Relaxed point defects in SbITe10Mg12 (P-42m)

Each is one defect in a periodic cell, named by the atoms that it adds and removes. Nearby atoms may have rearranged, and its site needn't be the most stable one. Unless it was free, the lattice is the bulk crystal's, which may come from another functional.

Mg in place of one Te atom (I4Mg49Sb4Te39, charge -4), relaxed in r2SCAN+rVV10:
96
Lattice="12.8846 0 0 0 12.8846 0 0 0 19.5004" pbc="T T T"
Sb 0.175 0.165 0.312
Mg 4.895 4.927 1.602
Mg 11.377 5.09 1.56
Mg 7.959 7.961 1.64
Mg 5.085 11.371 1.562
Mg 7.803 1.357 1.773
Mg 1.335 7.827 1.787
Mg 11.608 11.637 2.139
Mg 0.84 0.835 3.147
Te 3.551 0.039 3.17
Te 6.438 3.287 3.247
Te 12.874 3.529 3.189
Te 3.256 6.448 3.265
Te 9.665 6.503 3.26
Te 6.503 9.67 3.263
Te 9.573 0.15 3.475
Te 0.106 9.595 3.478
Mg 8.037 4.891 4.847
Mg 4.9 8.028 4.848
Mg 4.863 1.684 4.939
Mg 1.639 4.854 4.943
Mg 11.257 8.074 4.973
Mg 8.061 11.285 4.974
Mg 11.647 2.05 5.314
Mg 12.353 12.205 5.292
Mg 2.242 11.792 5.436
Te 3.207 3.223 6.532
Te 6.421 6.412 6.521
Te 9.5 3.362 6.593
Te 12.864 6.435 6.582
Te 3.398 9.502 6.607
Te 9.585 9.607 6.607
Te 6.409 12.875 6.586
Mg 1.031 1.117 7.045
Mg 11.5 11.51 7.866
Mg 4.79 4.798 8.103
Mg 1.582 8.075 8.148
Mg 8.054 1.585 8.155
Mg 11.299 4.761 8.179
Mg 8.009 7.997 8.15
Mg 4.791 11.283 8.223
Te 3.079 0.056 9.613
Te 0.072 3.053 9.582
Te 12.841 9.686 9.739
Te 9.682 12.843 9.736
Te 6.392 3.184 9.776
Te 3.176 6.399 9.771
Te 9.663 6.418 9.789
Te 6.443 9.642 9.809
Mg 4.709 1.515 11.281
Mg 11.304 1.634 11.252
Mg 1.521 4.692 11.266
Mg 8.042 4.778 11.333
Mg 4.775 8.033 11.342
Mg 11.294 8.053 11.344
Mg 1.637 11.295 11.26
Mg 8.075 11.281 11.356
Te 0.005 0.005 12.913
Te 6.421 6.413 12.927
Te 3.182 3.176 12.972
Te 9.672 3.186 12.955
Te -0.001 6.39 12.959
Te 3.186 9.665 12.964
Te 9.675 9.654 12.993
Te 6.41 12.877 12.964
Mg 4.809 4.804 14.53
Mg 8.025 8.02 14.536
Mg 11.31 11.311 14.542
Mg 1.569 1.574 14.593
Mg 8.059 1.578 14.572
Mg 11.285 4.782 14.584
Mg 1.568 8.051 14.572
Mg 4.782 11.288 14.583
Te 6.424 3.205 16.146
Te 3.212 6.429 16.14
Te 9.638 6.418 16.148
Te 6.422 9.642 16.142
Te 9.739 0.023 16.193
Te 12.846 3.159 16.233
Te 0.02 9.739 16.191
Te 3.151 12.844 16.229
Mg 11.338 8.007 17.722
Mg 8.006 11.343 17.722
Mg 4.869 1.528 17.797
Mg 1.529 4.887 17.792
Mg 7.918 4.917 17.792
Mg 4.92 7.927 17.783
Mg 11.477 1.385 17.999
Mg 1.385 11.467 17.996
Sb 6.499 0.001 19.32
Sb 0.005 6.513 19.324
I 3.218 3.227 19.428
I 9.63 3.217 19.485
Sb 6.445 6.455 19.462
I 3.217 9.629 19.484
I 9.696 9.703 19.46

Mg in place of one Te atom (I4Mg49Sb4Te39, charge +3, atomic moments summing to 0.2 μB), relaxed in r2SCAN+rVV10:
96
Lattice="12.8846 0 0 0 12.8846 0 0 0 19.5004" pbc="T T T"
Sb 6.9 6.451 0.093
I 3.137 9.517 0.085
I 9.744 9.813 0.085
Sb 5.981 12.879 0.093
Sb 0.285 0.45 0.234
Sb 12.597 5.999 0.23
Mg 3.088 0.757 0.757
Mg 9.795 5.684 0.757
Mg 0.043 3.231 1.36
Mg 7.691 1.426 1.726
Mg 5.189 5.024 1.729
Mg 1.303 7.741 1.725
Mg 11.578 11.591 1.729
Mg 8.049 8.146 1.953
Mg 4.833 11.182 1.954
Te 9.608 0.016 3.206
Te 3.269 6.432 3.206
Te 12.881 9.665 3.23
Te 3.187 0.01 3.404
Te 6.44 3.222 3.38
Te 9.694 6.432 3.403
Te 6.44 9.663 3.503
Mg 11.315 8.098 4.936
Mg 1.564 11.229 4.935
Mg 4.866 1.572 4.986
Mg 8.013 4.873 4.985
Mg 4.774 8.013 5.024
Mg 8.103 11.314 5.023
Mg 11.025 1.446 5.087
Mg 1.829 4.972 5.051
Te 12.866 0.015 6.512
Te 0.015 6.425 6.504
Te 6.48 0.017 6.601
Te 3.214 3.17 6.554
Te 9.659 3.278 6.562
Te 6.401 6.429 6.601
Te 3.183 9.675 6.556
Te 9.697 9.655 6.555
Mg 1.581 1.602 8.201
Mg 8.068 1.641 8.218
Mg 4.808 4.803 8.212
Mg 11.301 4.846 8.201
Mg 1.599 8.05 8.184
Mg 8.053 8.056 8.182
Mg 4.827 11.275 8.181
Mg 11.281 11.272 8.189
Te 6.437 3.223 9.802
Te 12.881 3.222 9.797
Te 3.208 6.446 9.782
Te 9.676 6.452 9.789
Te -0.001 9.66 9.779
Te 6.439 9.665 9.776
Te 3.204 12.878 9.788
Te 9.672 12.881 9.782
Mg 4.843 1.589 11.394
Mg 11.289 1.58 11.393
Mg 1.589 4.865 11.394
Mg 8.037 4.854 11.391
Mg 4.826 8.064 11.381
Mg 11.289 8.06 11.405
Mg 1.589 11.269 11.401
Mg 8.054 11.264 11.382
Te 3.206 3.226 12.964
Te 9.672 3.218 12.963
Te 6.435 6.474 13.019
Te 3.214 9.67 13.012
Te 9.665 9.662 13.016
Te 6.446 12.854 13.021
Te 0.055 6.513 13.053
Te 12.824 12.816 13.052
Mg 8.145 1.544 14.542
Mg 1.604 1.594 14.507
Mg 4.736 4.9 14.54
Mg 11.274 4.85 14.508
Mg 8.054 8.08 14.606
Mg 4.825 11.249 14.605
Mg 1.655 8.122 14.684
Mg 11.227 11.209 14.687
Te 6.438 3.222 16.013
Te 12.882 3.222 16.109
Te 9.71 6.449 16.201
Te 3.168 12.88 16.199
Te 3.271 6.506 16.343
Te 6.441 9.666 16.267
Te 9.612 12.824 16.346
Te -0.001 9.665 16.401
Mg 4.98 1.559 17.568
Mg 7.899 4.882 17.569
Mg 11.547 1.397 17.675
Mg 1.328 5.056 17.665
Mg 11.438 7.824 17.882
Mg 5.15 7.877 17.915
Mg 1.442 11.508 17.885
Mg 7.732 11.454 17.915
I 9.489 2.952 19.359
I 3.384 3.496 19.361

Mg in place of one Te atom (I4Mg49Sb4Te39, charge +1, atomic moments summing to 0.2 μB), relaxed in r2SCAN+rVV10:
96
Lattice="12.8846 0 0 0 12.8846 0 0 0 19.5004" pbc="T T T"
Sb 6.78 6.489 0.108
I 3.12 9.53 0.119
I 9.763 9.793 0.117
Sb 6.103 12.841 0.107
Sb 0.164 0.558 0.338
Sb 12.709 5.893 0.333
Mg 3.026 0.659 0.694
Mg 9.851 5.781 0.694
Mg 7.783 1.385 1.754
Mg 5.098 5.055 1.752
Mg 1.362 7.711 1.774
Mg 11.518 11.617 1.774
Mg 12.871 3.224 1.92
Mg 8.016 8.131 1.939
Mg 4.869 11.196 1.936
Te 12.882 9.665 3.236
Te 9.718 0.152 3.341
Te 6.442 3.222 3.34
Te 3.161 6.287 3.34
Te 3.207 0.009 3.389
Te 9.679 6.43 3.388
Te 6.441 9.663 3.541
Mg 11.54 1.947 4.7
Mg 1.335 4.496 4.699
Mg 11.326 8.063 4.93
Mg 1.555 11.267 4.93
Mg 4.843 1.615 4.971
Mg 8.037 4.831 4.972
Mg 4.727 7.948 5.001
Mg 8.15 11.38 5.003
Te 12.842 0.095 6.437
Te 0.038 6.35 6.438
Te 3.137 3.213 6.477
Te 9.741 3.232 6.48
Te 3.181 9.67 6.541
Te 9.7 9.658 6.54
Te 6.462 0.031 6.588
Te 6.416 6.415 6.588
Mg 1.601 1.592 8.139
Mg 8.122 1.649 8.135
Mg 4.756 4.794 8.135
Mg 11.281 4.852 8.14
Mg 1.587 7.997 8.107
Mg 11.295 11.332 8.106
Mg 8.054 8.06 8.155
Mg 4.826 11.27 8.156
Te 6.439 3.221 9.733
Te 12.883 9.664 9.708
Te 12.883 3.222 9.771
Te 3.205 6.445 9.769
Te 9.675 6.456 9.777
Te 6.439 9.665 9.777
Te 3.205 12.874 9.778
Te 9.675 12.883 9.768
Mg 4.855 1.598 11.365
Mg 11.3 1.584 11.38
Mg 8.025 4.846 11.363
Mg 1.579 4.861 11.381
Mg 4.817 8.058 11.387
Mg 11.291 8.083 11.374
Mg 1.59 11.247 11.374
Mg 8.065 11.27 11.386
Te 3.207 3.222 12.952
Te 9.674 3.224 12.951
Te 0.044 6.529 13.037
Te 6.441 6.469 13.018
Te 3.202 9.663 13.026
Te 9.68 9.666 13.027
Te 12.836 12.801 13.035
Te 6.442 12.86 13.018
Mg 1.604 1.585 14.521
Mg 11.275 4.86 14.524
Mg 8.139 1.56 14.556
Mg 4.742 4.886 14.556
Mg 8.062 8.077 14.634
Mg 4.818 11.255 14.634
Mg 1.614 8.137 14.729
Mg 11.267 11.194 14.729
Te 6.439 3.223 16.047
Te 12.882 3.222 16.115
Te 9.723 6.451 16.221
Te 3.158 12.882 16.218
Te 3.237 6.482 16.322
Te 6.439 9.665 16.282
Te 9.644 12.847 16.322
Te 0.002 9.669 16.514
Mg 5.003 1.516 17.635
Mg 7.876 4.928 17.634
Mg 11.475 1.494 17.769
Mg 1.402 4.951 17.767
Mg 5.063 7.891 17.936
Mg 7.818 11.439 17.935
Mg 11.479 7.715 18.01
Mg 1.409 11.623 18.017
I 9.407 3.016 19.347
I 3.466 3.428 19.344

Mg in place of one Te atom (I4Mg49Sb4Te39, charge -1, atomic moments summing to 0.2 μB), relaxed in r2SCAN+rVV10:
96
Lattice="12.8846 0 0 0 12.8846 0 0 0 19.5004" pbc="T T T"
Sb 12.792 6.441 0.044
I 3.166 9.696 0.009
I 9.757 9.819 0.043
Sb 0.215 0.438 0.387
Mg 7.876 1.5 1.71
Mg 4.974 5.101 1.69
Mg 1.426 7.918 1.729
Mg 8.016 7.994 1.678
Mg 5.062 11.263 1.686
Mg 11.313 4.941 1.825
Mg 11.493 11.612 1.841
Mg 2.316 1.876 2.048
Mg 12.466 2.448 2.455
Te 6.356 3.236 3.288
Te 3.137 6.406 3.298
Te 12.841 9.683 3.331
Te 9.557 0.01 3.372
Te 9.59 6.488 3.362
Te 6.458 9.557 3.354
Te 3.422 12.622 3.421
Mg 1.628 4.031 4.105
Mg 7.991 4.82 4.915
Mg 4.738 7.996 4.923
Mg 4.856 1.544 4.976
Mg 11.266 1.702 4.957
Mg 11.32 7.968 4.967
Mg 8.039 11.193 4.955
Mg 1.56 11.264 4.975
Te 0.1 6.154 6.244
Te 3.162 3.178 6.443
Te 9.578 3.233 6.573
Te 6.383 6.422 6.551
Te 3.163 9.612 6.566
Te 9.687 9.605 6.558
Te 6.473 12.826 6.593
Te 12.832 12.87 6.592
Mg 11.307 4.866 8.034
Mg 1.515 7.843 7.974
Mg 1.608 1.613 8.125
Mg 4.746 4.77 8.09
Mg 8.028 8.021 8.142
Mg 4.791 11.24 8.148
Mg 8.038 1.589 8.189
Mg 11.267 11.224 8.185
Te 12.872 3.25 9.729
Te 3.183 6.416 9.726
Te 9.684 6.426 9.733
Te 0.02 9.544 9.694
Te 6.396 3.219 9.756
Te 6.431 9.652 9.767
Te 3.209 12.883 9.764
Te 9.664 12.866 9.788
Mg 11.292 1.627 11.341
Mg 8.044 4.83 11.335
Mg 4.786 8.04 11.335
Mg 1.582 11.225 11.303
Mg 4.815 1.61 11.388
Mg 1.564 4.861 11.371
Mg 11.261 8.046 11.37
Mg 8.032 11.273 11.388
Te 6.433 6.459 12.949
Te 0.003 12.869 12.942
Te 6.45 0.023 13.015
Te 3.18 3.236 12.972
Te 9.688 3.247 12.957
Te 0.005 6.501 13.034
Te 3.205 9.678 12.97
Te 9.687 9.696 12.997
Mg 1.574 1.622 14.577
Mg 8.129 1.623 14.595
Mg 4.78 4.877 14.555
Mg 11.266 4.863 14.604
Mg 8.037 8.082 14.564
Mg 4.795 11.3 14.594
Mg 11.289 11.318 14.625
Mg 1.574 8.171 14.663
Te 6.458 3.266 16.093
Te 3.179 0.03 16.22
Te 12.875 3.241 16.21
Te 3.196 6.503 16.196
Te 9.672 6.518 16.188
Te 6.452 9.716 16.185
Te 9.754 0.073 16.285
Te 0.034 9.837 16.353
Mg 5.026 1.508 17.706
Mg 7.879 5.021 17.73
Mg 1.439 5.025 17.817
Mg 4.945 7.992 17.791
Mg 11.399 8 17.837
Mg 7.959 11.441 17.806
Mg 11.452 1.594 17.979
Mg 1.461 11.644 18.036
I 3.443 3.389 19.245
I 9.475 3.254 19.38
Sb 6.408 -0.001 19.486
Sb 6.494 6.558 19.475

Mg in place of one Te atom (I4Mg49Sb4Te39, charge -3, atomic moments summing to 0.3 μB), relaxed in r2SCAN+rVV10:
96
Lattice="12.8846 0 0 0 12.8846 0 0 0 19.5004" pbc="T T T"
I 9.634 3.236 0.008
I 3.21 9.644 0.001
Sb 0.113 0.123 0.296
Mg 4.873 4.926 1.596
Mg 5.096 11.36 1.569
Mg 7.802 1.42 1.709
Mg 11.422 5.021 1.681
Mg 7.932 7.92 1.675
Mg 1.387 7.891 1.771
Mg 11.395 11.487 1.896
Mg 0.822 0.734 3.038
Te 3.604 0.208 3.057
Te 6.489 3.341 3.242
Te 3.215 6.42 3.284
Te 9.658 6.481 3.295
Te 6.459 9.636 3.283
Te 9.515 0.077 3.374
Te 12.764 3.38 3.392
Te 12.852 9.617 3.391
Mg 4.887 1.802 4.911
Mg 8.123 4.826 4.914
Mg 4.915 7.943 4.882
Mg 1.583 4.857 4.957
Mg 11.197 8.094 4.983
Mg 7.992 11.286 4.958
Mg 11.441 1.535 5.178
Mg 12.753 11.918 5.319
Mg 2.671 12.03 5.469
Te 3.124 3.186 6.54
Te 6.336 0.013 6.56
Te 9.606 3.202 6.577
Te 6.464 6.35 6.554
Te 12.841 6.483 6.576
Te 3.409 9.515 6.555
Te 9.583 9.702 6.604
Mg 1.118 0.949 7.311
Mg 11.435 11.664 7.868
Mg 4.718 4.799 8.11
Mg 8.035 8.02 8.141
Mg 1.55 8.156 8.126
Mg 7.981 1.61 8.165
Mg 11.306 4.751 8.157
Mg 4.807 11.234 8.25
Te 3.118 0.043 9.643
Te 0.088 3.048 9.564
Te 9.623 0.002 9.741
Te 3.144 6.461 9.737
Te 12.794 9.769 9.693
Te 6.359 3.228 9.774
Te 9.683 6.415 9.753
Te 6.464 9.628 9.818
Mg 11.287 1.656 11.246
Mg 1.531 4.728 11.244
Mg 4.729 1.546 11.312
Mg 8.041 4.813 11.329
Mg 11.302 8.079 11.311
Mg 1.607 11.304 11.27
Mg 4.772 8.038 11.353
Mg 8.07 11.281 11.382
Te 12.873 0.032 12.909
Te 9.676 3.221 12.946
Te 6.426 6.434 12.94
Te 12.882 6.414 12.935
Te 6.42 0.013 12.977
Te 3.176 3.209 12.959
Te 3.182 9.688 12.955
Te 9.693 9.661 12.987
Mg 4.811 4.821 14.539
Mg 8.043 8.038 14.546
Mg 1.563 1.606 14.58
Mg 8.083 1.604 14.576
Mg 11.288 4.814 14.582
Mg 1.573 8.067 14.56
Mg 4.778 11.305 14.585
Mg 11.321 11.311 14.551
Te 3.209 6.453 16.146
Te 6.433 9.667 16.141
Te 9.768 0.05 16.199
Te 6.436 3.221 16.15
Te 12.858 3.196 16.237
Te 9.656 6.44 16.174
Te 0.019 9.722 16.215
Te 3.142 12.871 16.222
Mg 8.016 11.377 17.699
Mg 4.878 1.54 17.789
Mg 1.549 4.91 17.812
Mg 7.922 4.937 17.792
Mg 4.936 7.944 17.769
Mg 11.38 7.968 17.772
Mg 11.47 1.452 17.996
Mg 1.4 11.47 17.975
Sb 6.493 12.878 19.319
I 3.207 3.213 19.439
Sb 0.013 6.465 19.421
Sb 6.427 6.455 19.464
I 9.67 9.682 19.473

Mg in place of one Sb atom (I4Mg49Sb3Te40, charge +1), relaxed in r2SCAN+rVV10:
96
Lattice="12.8846 0 0 0 12.8846 0 0 0 19.5004" pbc="T T T"
I 3.027 3.027 0.071
Mg 12.134 12.128 0.498
Mg 7.938 1.565 1.576
Mg 4.919 4.922 1.632
Mg 11.373 4.951 1.619
Mg 1.562 7.937 1.578
Mg 4.95 11.377 1.62
Mg 7.936 7.938 1.675
Mg 1.172 1.176 1.926
Te 6.443 3.23 3.236
Te 3.227 6.443 3.237
Te 9.556 0.096 3.34
Te 12.811 3.256 3.315
Te 9.661 6.429 3.251
Te 0.093 9.556 3.339
Te 6.426 9.662 3.252
Te 3.254 12.815 3.315
Mg 12.184 12.187 3.41
Mg 4.862 1.615 4.868
Mg 1.612 4.862 4.869
Mg 8.005 4.869 4.864
Mg 4.864 8.007 4.865
Mg 11.269 7.993 4.907
Mg 7.992 11.272 4.906
Mg 11.048 1.848 4.963
Mg 1.843 11.054 4.964
Te 12.829 12.836 6.271
Te 3.223 3.224 6.447
Te 6.412 0 6.526
Te -0.001 6.413 6.527
Te 6.428 6.431 6.521
Te 9.64 9.642 6.456
Te 9.536 3.338 6.626
Te 3.334 9.54 6.625
Mg 1.596 1.597 7.993
Mg 4.813 4.813 8.118
Mg 8.047 8.047 8.117
Mg 11.246 11.247 8.055
Mg 7.998 1.595 8.165
Mg 11.277 4.857 8.177
Mg 1.595 7.998 8.165
Mg 4.857 11.277 8.177
Te 3.155 0.002 9.674
Te 0.002 3.155 9.676
Te 12.864 9.671 9.699
Te 9.671 12.865 9.7
Te 6.406 3.217 9.754
Te 3.217 6.406 9.754
Te 9.65 6.456 9.751
Te 6.455 9.649 9.752
Mg 4.785 1.588 11.319
Mg 11.267 1.589 11.328
Mg 1.589 4.784 11.319
Mg 8.041 4.828 11.349
Mg 4.829 8.04 11.349
Mg 11.278 8.049 11.344
Mg 1.59 11.266 11.328
Mg 8.048 11.278 11.344
Te 3.237 3.235 12.939
Te 9.664 3.209 12.947
Te 12.879 6.404 12.942
Te 9.63 9.631 12.929
Te 3.21 9.663 12.947
Te 6.405 12.879 12.942
Te 12.881 12.88 12.949
Te 6.433 6.432 12.962
Mg 1.635 1.634 14.504
Mg 8.011 1.63 14.536
Mg 1.631 8.008 14.534
Mg 11.238 11.235 14.491
Mg 4.833 4.831 14.58
Mg 11.264 4.809 14.576
Mg 8.037 8.036 14.571
Mg 4.812 11.263 14.576
Te 12.858 9.635 16.1
Te 9.64 12.856 16.101
Te 3.195 0.043 16.18
Te 0.045 3.193 16.182
Te 6.427 3.211 16.2
Te 3.213 6.425 16.2
Te 9.668 6.44 16.185
Te 6.443 9.669 16.186
Mg 11.697 1.129 17.534
Mg 1.142 11.682 17.537
Mg 4.928 1.504 17.824
Mg 1.505 4.928 17.825
Mg 7.957 4.931 17.774
Mg 4.933 7.955 17.772
Mg 11.379 7.967 17.778
Mg 7.969 11.38 17.779
I 9.848 3.052 19.39
I 3.051 9.848 19.39
Sb 6.444 6.444 19.461
Sb 12.875 6.46 19.46
I 9.928 9.928 19.492
Sb 6.46 12.875 19.459

Mg in place of one Sb atom (I4Mg49Sb3Te40, charge +5), relaxed in r2SCAN+rVV10:
96
Lattice="12.8846 0 0 0 12.8846 0 0 0 19.5004" pbc="T T T"
Sb 6.468 0.012 0.027
Sb 0.01 6.471 0.026
Sb 6.468 6.466 0.095
Mg 7.912 1.51 1.715
Mg 11.363 4.999 1.657
Mg 1.508 7.916 1.713
Mg 4.999 11.362 1.659
Mg 4.958 4.96 1.775
Mg 7.739 7.734 2.063
Mg 1.95 1.95 2.168
Te 9.658 0.046 3.321
Te 6.478 3.237 3.327
Te 12.814 3.285 3.328
Te 3.235 6.483 3.326
Te 0.039 9.662 3.315
Te 3.283 12.813 3.327
Te 9.802 6.536 3.404
Te 6.541 9.8 3.401
Mg 10.287 10.293 3.505
Mg 4.859 1.644 4.978
Mg 11.279 1.602 4.99
Mg 8.113 4.842 4.954
Mg 1.644 4.863 4.977
Mg 4.843 8.115 4.952
Mg 1.599 11.278 4.987
Mg 11.6 7.918 5.105
Mg 7.916 11.601 5.108
Te 9.725 9.726 6.364
Te 0.05 0.05 6.532
Te 6.453 6.455 6.461
Te 9.683 3.228 6.556
Te 3.247 3.25 6.555
Te 3.227 9.684 6.554
Te 6.34 0.132 6.749
Te 0.13 6.342 6.747
Mg 4.886 4.886 8.146
Mg 8.039 8.041 8.05
Mg 11.332 11.332 8.095
Mg 1.635 1.637 8.168
Mg 8.075 1.702 8.241
Mg 11.268 4.779 8.232
Mg 1.703 8.074 8.24
Mg 4.777 11.269 8.233
Te 9.621 6.455 9.724
Te 6.453 9.621 9.725
Te 12.878 9.698 9.734
Te 9.697 12.877 9.736
Te 3.196 0.024 9.819
Te 0.02 3.195 9.819
Te 6.48 3.32 9.829
Te 3.319 6.478 9.83
Mg 11.181 8.133 11.246
Mg 8.133 11.178 11.248
Mg 4.774 1.735 11.314
Mg 1.733 4.771 11.314
Mg 11.28 1.584 11.356
Mg 8.092 4.885 11.444
Mg 4.886 8.089 11.443
Mg 1.586 11.281 11.354
Te 6.478 -0.001 12.724
Te -0.001 6.477 12.723
Te 0.017 0.016 12.956
Te 6.435 6.433 13.048
Te 9.578 9.576 13.034
Te 9.748 3.203 13.147
Te 3.254 3.253 13.116
Te 3.205 9.747 13.146
Mg 1.605 7.853 14.349
Mg 11.266 11.262 14.338
Mg 7.852 1.606 14.352
Mg 11.569 4.909 14.465
Mg 4.908 11.571 14.465
Mg 1.588 1.585 14.57
Mg 4.876 4.875 14.681
Mg 7.981 7.981 14.672
Te 12.866 3.175 16.242
Te 9.687 6.218 16.161
Te 6.219 9.69 16.161
Te 12.874 9.682 16.188
Te 3.169 12.858 16.244
Te 9.684 12.871 16.188
Te 6.584 3.18 16.265
Te 3.184 6.592 16.264
Mg 10.104 2.863 16.404
Mg 2.872 10.091 16.399
Mg 11.384 7.738 17.749
Mg 11.394 11.392 17.715
Mg 4.995 1.403 17.795
Mg 1.407 5.001 17.795
Mg 7.737 11.387 17.751
Mg 7.955 4.952 17.998
Mg 4.957 7.957 18.001
I 9.792 9.796 19.273
I 9.75 3.134 19.419
I 3.136 9.75 19.42
I 3.211 3.211 19.46

Mg in place of one Sb atom (I4Mg49Sb3Te40, charge -1), relaxed in r2SCAN+rVV10:
96
Lattice="12.8846 0 0 0 12.8846 0 0 0 19.5004" pbc="T T T"
I 9.626 3.238 0.037
Mg 0.465 1.272 1.397
Mg 4.906 4.934 1.601
Mg 1.463 7.938 1.637
Mg 7.896 1.506 1.671
Mg 11.319 4.979 1.684
Mg 7.912 8.027 1.664
Mg 4.82 11.449 1.654
Mg 11.774 11.788 2.604
Te 2.897 0.068 3.018
Te 6.343 3.201 3.267
Te 12.747 3.259 3.342
Te 3.189 6.416 3.256
Te 9.58 6.474 3.299
Te 6.336 9.706 3.274
Te 9.45 0.085 3.534
Te 0.057 9.453 3.529
Mg 4.614 1.539 4.703
Mg 1.568 4.823 4.877
Mg 7.962 4.82 4.858
Mg 4.789 8.027 4.868
Mg 1.697 11.255 4.88
Mg 11.163 1.715 5.006
Mg 11.191 7.939 5.023
Mg 7.882 11.241 5.002
Te 12.861 12.865 6.449
Te 6.245 0.04 6.49
Te 3.182 3.188 6.467
Te 6.399 6.441 6.509
Te 3.243 9.653 6.543
Te 9.595 9.651 6.546
Te 9.552 3.302 6.591
Te 12.866 6.369 6.596
Mg 1.605 1.561 8.085
Mg 7.952 1.587 8.08
Mg 4.804 4.788 8.081
Mg 1.593 8.049 8.119
Mg 8.019 8.015 8.15
Mg 11.255 11.28 8.092
Mg 11.241 4.806 8.209
Mg 4.799 11.27 8.179
Te 9.627 0.009 9.687
Te 12.876 3.14 9.723
Te 6.425 3.224 9.736
Te 3.229 6.429 9.706
Te 12.879 9.69 9.717
Te 3.214 0.015 9.786
Te 9.644 6.448 9.793
Te 6.452 9.671 9.754
Mg 1.64 4.763 11.279
Mg 4.854 8.021 11.331
Mg 4.902 1.585 11.387
Mg 11.255 1.569 11.353
Mg 8.055 4.786 11.383
Mg 11.278 8.095 11.354
Mg 1.603 11.267 11.37
Mg 8.073 11.281 11.355
Te 0.015 6.386 12.836
Te 3.294 3.238 12.929
Te 3.278 9.668 12.927
Te 6.566 0.036 13.024
Te 9.676 3.175 12.992
Te 6.47 6.442 12.963
Te 9.683 9.704 12.983
Te 12.88 12.874 12.972
Mg 1.694 7.927 14.427
Mg 1.668 1.628 14.51
Mg 11.283 4.86 14.534
Mg 4.902 11.28 14.547
Mg 4.91 4.798 14.597
Mg 8.082 8.059 14.58
Mg 11.282 11.297 14.654
Mg 8.246 1.53 14.766
Te 0.029 9.477 15.964
Te 3.281 0.025 16.121
Te 0.148 3.343 16.06
Te 6.514 3.184 16.205
Te 9.671 6.426 16.181
Te 3.33 6.483 16.151
Te 6.536 9.73 16.18
Te 9.99 0.096 16.474
Mg 1.414 11.368 17.503
Mg 4.967 1.51 17.831
Mg 7.952 4.947 17.833
Mg 1.602 5.002 17.778
Mg 11.428 7.935 17.77
Mg 5.027 8 17.785
Mg 8.057 11.448 17.813
Mg 12.198 1.671 18.135
I 3.228 3.213 19.422
I 3.204 9.648 19.413
Mg 12.357 11.883 19.369
Sb 12.876 6.402 19.468
Sb 6.458 6.474 19.492
I 9.731 9.69 19.464
Sb 6.445 12.844 19.49

Mg in place of one Sb atom (I4Mg49Sb3Te40, charge -3), relaxed in r2SCAN+rVV10:
96
Lattice="12.8846 0 0 0 12.8846 0 0 0 19.5004" pbc="T T T"
Sb 6.425 0.023 0.014
Sb 6.377 6.503 0.009
Sb 12.859 6.456 0.015
I 9.477 3.404 0.112
I 3.211 9.671 0.073
Mg 11.83 1.035 0.583
Mg 1.651 0.82 1.285
Mg 12.068 11.218 1.282
Mg 8.014 1.417 1.717
Mg 4.969 4.908 1.673
Mg 11.465 4.867 1.717
Mg 1.553 7.9 1.691
Mg 7.97 7.911 1.673
Mg 4.979 11.33 1.69
Te 0.14 3.091 3.206
Te 9.795 12.742 3.202
Te 6.464 3.174 3.315
Te 3.247 6.37 3.336
Te 9.708 6.42 3.313
Te 6.511 9.637 3.335
Te 0.088 9.54 3.423
Te 3.34 12.798 3.421
Mg 11.319 1.563 4.764
Mg 1.548 4.767 4.886
Mg 8.078 4.805 4.881
Mg 4.855 8.028 4.875
Mg 1.661 11.224 4.94
Mg 8.117 11.336 4.883
Mg 4.876 1.595 4.961
Mg 11.287 8.006 4.961
Te 3.227 3.215 6.544
Te 9.712 3.17 6.468
Te 6.466 6.418 6.517
Te 9.669 9.656 6.544
Te 0.012 12.87 6.505
Te 0.016 6.4 6.589
Te 3.273 9.611 6.568
Te 6.483 12.866 6.588
Mg 1.601 1.592 8.113
Mg 8.108 1.612 8.128
Mg 4.833 4.837 8.122
Mg 11.27 4.774 8.128
Mg 8.047 8.051 8.121
Mg 11.291 11.281 8.113
Mg 1.621 8.038 8.156
Mg 4.846 11.261 8.156
Te 6.464 3.228 9.719
Te 9.656 6.42 9.718
Te 0.017 9.688 9.741
Te 3.195 12.866 9.741
Te 0.006 3.192 9.766
Te 3.242 6.436 9.771
Te 6.449 9.642 9.771
Te 9.692 12.878 9.765
Mg 4.818 1.623 11.311
Mg 11.261 8.065 11.312
Mg 11.295 1.589 11.408
Mg 1.602 4.835 11.372
Mg 8.033 4.851 11.36
Mg 4.808 8.077 11.407
Mg 1.599 11.285 11.413
Mg 8.05 11.283 11.372
Te 6.384 0 12.912
Te 3.247 3.234 12.943
Te 9.647 3.237 12.946
Te 0 6.5 12.912
Te 9.651 9.637 12.943
Te 0.001 -0.001 13.026
Te 6.431 6.454 12.977
Te 3.205 9.68 13.006
Mg 7.975 1.635 14.527
Mg 11.249 4.909 14.528
Mg 1.69 1.61 14.631
Mg 4.795 4.866 14.617
Mg 8.019 8.09 14.617
Mg 11.275 11.195 14.63
Mg 1.513 8.13 14.652
Mg 4.755 11.372 14.653
Te 0.04 3.349 16.033
Te 9.534 12.844 16.031
Te 6.421 3.244 16.183
Te 3.191 6.499 16.189
Te 9.642 6.465 16.184
Te 6.386 9.693 16.19
Te 0.037 9.757 16.293
Te 3.128 12.846 16.293
Mg 11.854 1.029 17.299
Mg 4.901 1.465 17.778
Mg 1.469 4.964 17.813
Mg 7.868 5.018 17.816
Mg 11.42 7.985 17.78
Mg 7.921 11.414 17.814
Mg 4.862 8.022 17.862
Mg 0.827 12.054 18.481
I 3.3 3.324 19.415
I 9.557 9.579 19.416
